Relaxed structures from a DFT study of a free-standing (110) film of 8 cation layers cut from polar orthorhombic (Pca21) Hf0.5Zr0.5O2; polar axis c, Hf and Zr in alternate planes, with 1 × (3 O replaced by 2 N) on each face per 37 Å² cell

They can include metastable forms, forms that only their symmetry keeps from distorting, and reference structures, such as a clean host or a free molecule. Many lattices were held, and may come from another functional. Learned potentials proposed many of the starting structures, and made any amorphous part.

A film (8 Hf, 4 N, 26 O and 8 Zr atoms), relaxed in r2SCAN+rVV10:
46
Lattice="5.0607 0 0 0 7.2744 0 0 0 27" pbc="T T F"
O 2.198 5.345 7.035
O 4.81 5.269 6.997
N 0.187 1.624 7.266
Zr 0.953 3.593 7.382
Hf 0.954 6.954 7.486
O 2.772 3.201 8.228
Hf 3.501 5.284 8.613
Zr 3.821 1.567 8.935
N 2.453 7.244 8.865
O 0.184 3.906 9.183
O 4.939 6.79 9.152
O 2.871 4.763 10.516
O 0.023 1.709 10.574
Zr 1.307 0.015 10.775
O 2.537 1.951 10.775
Hf 1.221 3.562 10.987
O 0.496 5.503 11.449
O 3.076 7.038 11.906
Hf 3.786 1.692 12.437
Zr 3.761 5.231 12.506
O 5.019 3.363 12.653
O 0.531 0.616 12.76
O 2.487 3.556 12.788
O 3.061 1.19 14.239
O 5.017 5.525 14.212
O 2.488 5.717 14.345
Zr 1.231 3.849 14.494
Hf 1.255 0.114 14.561
O 0.545 2.043 15.093
O 3.028 3.577 15.548
Hf 3.751 5.518 16.012
Zr 3.837 1.789 16.224
O 0.006 7.13 16.223
O 2.553 0.096 16.426
O 0.342 4.319 16.483
O 2.407 2.29 17.847
O 2.716 5.172 17.816
Zr 1.289 0.24 18.063
N 4.982 1.837 18.135
Hf 0.97 3.798 18.385
O 0.241 5.882 18.77
Hf 3.482 2.129 19.513
Zr 3.483 5.488 19.617
N 2.719 0.184 19.731
O 4.727 3.737 19.964
O 2.278 3.815 20.003

A film (8 Hf, 4 N, 26 O and 8 Zr atoms), relaxed in r2SCAN+rVV10:
46
Lattice="5.0607 0 0 0 7.2744 0 0 0 27.2" pbc="T T F"
O 4.924 5.286 7.023
O 0.307 1.602 7.294
O 2.292 5.39 7.412
Zr 1.056 3.613 7.491
Hf 0.979 6.953 7.636
O 2.886 3.041 8.133
Hf 3.726 5.185 8.819
O 2.409 0.184 9.026
Zr 3.974 1.649 9.167
N 0.193 3.713 9.256
N 4.922 6.877 9.253
O 2.844 4.822 10.629
O 0.103 1.702 10.836
O 2.64 2.003 10.89
Zr 1.299 7.271 10.932
Hf 1.234 3.567 11.118
O 0.487 5.491 11.591
O 3.087 7.045 12.058
Hf 3.81 1.696 12.614
Zr 3.778 5.24 12.683
O 5.043 3.369 12.824
O 0.539 0.57 12.937
O 2.518 3.565 12.947
O 3.071 1.188 14.41
O 5.031 5.513 14.382
O 2.506 5.712 14.517
Zr 1.25 3.838 14.65
Hf 1.273 0.106 14.738
O 0.555 2.036 15.253
O 3.041 3.569 15.719
Hf 3.768 5.505 16.187
Zr 3.854 1.784 16.395
O 0.024 7.12 16.396
O 2.573 0.089 16.601
O 0.357 4.306 16.653
O 2.424 2.283 18.02
O 2.732 5.164 17.991
Zr 1.306 0.231 18.236
N 4.999 1.828 18.307
Hf 0.987 3.79 18.557
O 0.256 5.873 18.941
Hf 3.499 2.121 19.687
Zr 3.5 5.479 19.793
N 2.736 0.175 19.906
O 4.745 3.728 20.137
O 2.295 3.807 20.177

A film (8 Hf, 4 N, 26 O and 8 Zr atoms), relaxed in r2SCAN+rVV10:
46
Lattice="5.0607 0 0 0 7.2744 0 0 0 27.1" pbc="T T F"
O 4.838 5.262 7.012
O 2.226 5.338 7.052
N 0.212 1.617 7.278
Zr 0.98 3.587 7.393
Hf 0.983 6.947 7.501
O 2.795 3.194 8.247
Hf 3.528 5.278 8.63
Zr 3.85 1.561 8.949
N 2.482 7.24 8.881
O 0.209 3.897 9.195
O 4.967 6.783 9.166
O 2.895 4.763 10.532
O 0.055 1.7 10.586
Zr 1.335 0.005 10.793
O 2.567 1.946 10.792
Hf 1.251 3.561 10.996
O 0.518 5.496 11.462
O 3.095 7.029 11.936
Hf 3.819 1.683 12.445
Zr 3.794 5.231 12.54
O 5.046 3.355 12.663
O 0.552 0.597 12.776
O 2.512 3.562 12.805
O 3.088 1.216 14.248
O 5.052 5.505 14.236
O 2.519 5.705 14.389
Zr 1.249 3.844 14.493
Hf 1.282 0.092 14.583
O 0.559 2.023 15.087
O 2.994 3.565 15.591
Hf 3.75 5.514 16.101
Zr 3.878 1.818 16.195
O 0.07 7.089 16.258
O 2.62 0.15 16.39
O 0.264 4.194 16.529
O 2.421 2.253 17.885
N 2.628 5.315 17.899
Zr 1.468 0.077 18.092
O 4.988 1.746 18.14
Hf 1.066 3.87 18.393
O 0.239 5.893 18.842
Hf 3.497 2.118 19.544
Zr 3.506 5.463 19.677
N 2.753 0.191 19.802
O 4.79 3.669 19.906
O 2.325 3.729 20.088
